Relaxed structures: Ia-3 AgSbF6(110) on Pm-3m Ca3PN(110)

1 cell of AgSbF6(110) on 2 of Ca3PN(110), with [1-11] along [1-11]; the film is strained by −2.0% and −2.0% in the plane and +2.1% along its normal. The learned potential PET-MAD placed the film on the substrate, for up to three pairs of terminations. DFT then relaxed up to 6 Å on each side of the interface, with the rest of the substrate held and the rest of the film rigid, and the same atoms of each slab alone.

The interface (12 Ag, 42 Ca, 72 F, 14 N, 14 P and 12 Sb atoms), relaxed in r2SCAN+rVV10:
166
Lattice="4.6974 6.6432 0 -4.6974 6.6432 0 0 0 57.6" pbc="T T F"
Ca -2.354 5.434 6.679
Ca 2.343 5.434 6.679
Ca -0.003 3.083 7.714
N -2.353 3.471 7.74
N 2.344 3.471 7.74
Ca -0.003 9.726 7.714
P -0.007 6.525 8.026
P -0.007 13.168 8.026
Ca -2.349 8.063 9.203
Ca 2.348 8.063 9.203
Ca -2.349 4.696 9.707
Ca 2.348 4.696 9.707
Ca 0 0.044 11.106
N -2.351 6.624 11.096
N 2.346 6.624 11.096
Ca 0 6.687 11.106
P -0.007 3.273 11.169
P -0.007 9.916 11.169
Ca -2.349 4.982 12.75
Ca 2.349 4.982 12.75
Ca -2.349 8.304 12.75
Ca 2.349 8.304 12.75
P 0 0 14.411
N -2.349 3.322 14.411
Ca 0 3.322 14.411
N 2.349 3.322 14.411
P 0 6.643 14.411
Ca 0 9.965 14.411
Ca -2.349 4.982 16.072
Ca 2.349 4.982 16.072
Ca -2.349 8.304 16.072
Ca 2.349 8.304 16.072
Ca 0 0 17.733
P 0 3.322 17.733
N -2.349 6.643 17.733
Ca 0 6.643 17.733
N 2.349 6.643 17.733
P 0 9.965 17.733
Ca -2.349 4.982 19.393
Ca 2.349 4.982 19.393
Ca -2.349 8.304 19.393
Ca 2.349 8.304 19.393
P 0 0 21.054
N -2.349 3.322 21.054
Ca 0 3.322 21.054
N 2.349 3.322 21.054
P 0 6.643 21.054
Ca 0 9.965 21.054
Ca -2.349 4.982 22.715
Ca 2.349 4.982 22.715
Ca -2.349 8.304 22.715
Ca 2.349 8.304 22.715
P 0 3.31 24.13
P -0.009 9.972 24.099
Ca -0.005 0.087 24.342
N -2.35 6.618 24.364
Ca 0.008 6.582 24.388
N 2.355 6.604 24.378
Ca -2.503 4.706 25.909
Ca 2.533 4.715 26.034
Ca -2.347 8.031 26.385
Ca 2.343 8.016 26.379
P -0.052 6.353 27.25
P 0.013 13.131 27.24
N 2.272 9.963 27.704
N -2.274 9.893 27.902
Ca -0.015 3.292 28.098
Ca 0.041 9.306 28.452
Ca -2.637 5.189 29.134
Ca 2.509 5.176 29.373
F 1.618 7.686 29.808
F -0.565 1.811 29.867
F 0.049 11.125 29.853
F 0.297 4.551 29.954
F -0.637 8.614 30.578
F -2.101 6.519 30.857
Sb -2.571 8.611 30.935
F -2.275 3.587 31.042
Sb 2.786 8.322 31.233
F 2.519 3.933 31.35
F 3.187 6.444 31.372
Ag -0.293 5.566 31.963
Ag 0.024 10.56 32.251
F 1.342 8.261 32.511
F -0.552 2.006 32.558
F -1.994 8.402 32.82
F -3.079 5.419 33.229
F 1.097 4.656 33.598
F 3.655 5.495 33.823
F -1.518 3.676 34.387
F -0.991 6.283 34.571
Ag -0.202 8.568 34.617
F 1.678 7.023 34.789
Ag 0.111 2.098 34.995
Sb -2.489 5.187 35.036
Sb 2.228 5.224 35.041
F -2.001 10.022 35.233
F 0.727 10.676 35.381
F -3.5 6.713 35.554
F 0.806 4.864 36.227
F 3.338 5.784 36.461
F 2.832 8.749 36.704
F -1.881 4.943 36.817
F -1.354 7.927 37.055
F 0.811 2.212 37.3
F 1.175 7.066 37.881
F 0.809 9.699 38.105
F -1.906 10.324 38.226
Ag -0.112 5.194 38.49
Sb -2.449 8.518 38.488
Sb 2.243 8.515 38.492
Ag -0.103 11.839 38.494
F -2.989 6.709 38.752
F 3.683 7.34 38.879
F -1.381 3.313 39.107
F -1.003 8.186 39.671
F 1.162 2.466 39.927
F 1.656 5.463 40.155
F 1.653 8.279 40.284
F 1.15 11.235 40.517
F -1.021 5.517 40.755
F -1.407 10.389 41.333
F 3.695 6.357 41.569
F -2.991 7.003 41.684
Ag -0.11 1.876 41.94
Sb -2.458 5.191 41.949
Sb 2.239 5.199 41.946
Ag -0.108 8.523 41.953
F -1.92 3.382 42.213
F 0.785 4.037 42.321
F 1.19 6.657 42.556
F 0.806 11.507 43.145
F -1.359 5.784 43.379
F -1.866 8.749 43.622
F 2.816 4.943 43.736
F 3.343 7.927 43.973
F 0.811 8.855 44.218
F -3.522 7.066 44.799
F 0.789 3.04 45.029
F -1.897 3.714 45.157
Ag -0.039 5.225 45.33
Sb -2.459 8.517 45.403
Sb 2.256 8.557 45.41
Ag -0.36 12.089 45.576
F 1.752 6.735 45.699
F -1.003 7.359 45.812
F -1.427 9.985 46.035
F -1.011 1.602 46.624
F 1.141 9.11 46.838
F -3.303 5.393 47.241
F -3.038 8.261 47.193
F 0.859 4.619 47.554
F 3.332 5.513 47.842
Ag -0.486 8.578 48.517
F -1.781 3.728 48.616
F -1.379 6.398 48.727
F 1.334 6.993 48.815
Ag -0.015 2.272 48.863
Sb -2.853 5.242 49.092
Sb 1.91 5.194 49.064
F -2.274 9.981 49.237
F 0.396 10.679 49.349
F -3.932 6.775 49.465
F 0.436 4.726 50.15
F 2.958 5.7 50.526
F -2.368 5.104 50.889

The strained slab of Ia-3 AgSbF6(110) alone (12 Ag, 72 F and 12 Sb atoms), relaxed in r2SCAN+rVV10:
96
Lattice="4.6974 6.6432 0 -4.6974 6.6432 0 0 0 34.56" pbc="T T F"
F -2.409 8.604 6.628
F 2.914 8 6.989
F 0.395 8.959 7.357
F -3.967 6.941 8.05
F 0.367 3.029 8.164
F -2.321 3.711 8.278
Sb -2.886 8.468 8.421
Sb 1.864 8.502 8.443
Ag -0.031 11.424 8.63
F 1.294 6.705 8.693
F -1.417 7.312 8.787
F -1.808 9.976 8.893
Ag -0.542 5.122 9.017
F 3.287 8.181 9.658
F 0.816 9.075 9.95
F -3.073 5.451 10.319
F -3.333 8.323 10.268
F 1.097 4.58 10.676
F 3.637 5.454 10.88
F -1.481 3.711 11.473
F -1.021 6.319 11.69
F 1.715 6.957 11.816
Ag -0.402 1.599 11.923
Sb 2.213 5.139 12.096
Sb -2.49 5.19 12.103
Ag -0.069 8.486 12.168
F -1.944 9.986 12.346
F 0.736 10.701 12.479
F -3.505 6.672 12.698
F 0.774 4.841 13.291
F 3.306 5.762 13.525
F 2.8 8.727 13.768
F -1.913 4.921 13.882
F -1.386 7.905 14.119
F 0.779 2.19 14.365
F 1.143 7.044 14.945
F 0.777 9.677 15.17
F -1.938 10.302 15.29
Ag -0.144 5.172 15.554
Sb -2.481 8.496 15.553
Sb 2.211 8.493 15.556
Ag -0.135 11.818 15.558
F -3.021 6.687 15.817
F 3.651 7.318 15.944
F -1.413 3.291 16.171
F -1.035 8.164 16.735
F 1.13 2.444 16.991
F 1.624 5.441 17.22
F 1.621 8.257 17.349
F 1.118 11.213 17.581
F -1.053 5.495 17.82
F -1.439 10.367 18.397
F 3.663 6.335 18.634
F -3.023 6.981 18.748
Ag -0.142 1.854 19.004
Sb -2.49 5.169 19.013
Sb 2.207 5.177 19.01
Ag -0.14 8.501 19.017
F -1.952 3.36 19.277
F 0.753 4.015 19.385
F 1.158 6.635 19.621
F 0.774 11.485 20.209
F -1.391 5.762 20.443
F -1.898 8.727 20.686
F 2.784 4.921 20.8
F 3.311 7.905 21.037
F 0.779 8.833 21.283
F -3.554 7.044 21.864
F 0.757 3.018 22.093
F -1.929 3.692 22.221
Ag -0.071 5.203 22.394
Sb -2.49 8.495 22.468
Sb 2.224 8.535 22.474
Ag -0.392 12.067 22.64
F 1.72 6.713 22.763
F -1.035 7.337 22.877
F -1.458 9.963 23.1
F -1.043 1.58 23.688
F 1.109 9.088 23.903
F -3.335 5.371 24.306
F -3.07 8.239 24.258
F 0.827 4.597 24.619
F 3.3 5.491 24.907
Ag -0.518 8.556 25.581
F -1.813 3.706 25.68
F -1.411 6.376 25.791
Ag -0.047 2.25 25.927
F 1.302 6.971 25.879
Sb 1.878 5.172 26.128
Sb -2.885 5.22 26.157
F -2.306 9.959 26.301
F 0.364 10.657 26.414
F -3.963 6.753 26.529
F 0.404 4.705 27.214
F 2.926 5.678 27.59
F -2.4 5.082 27.953
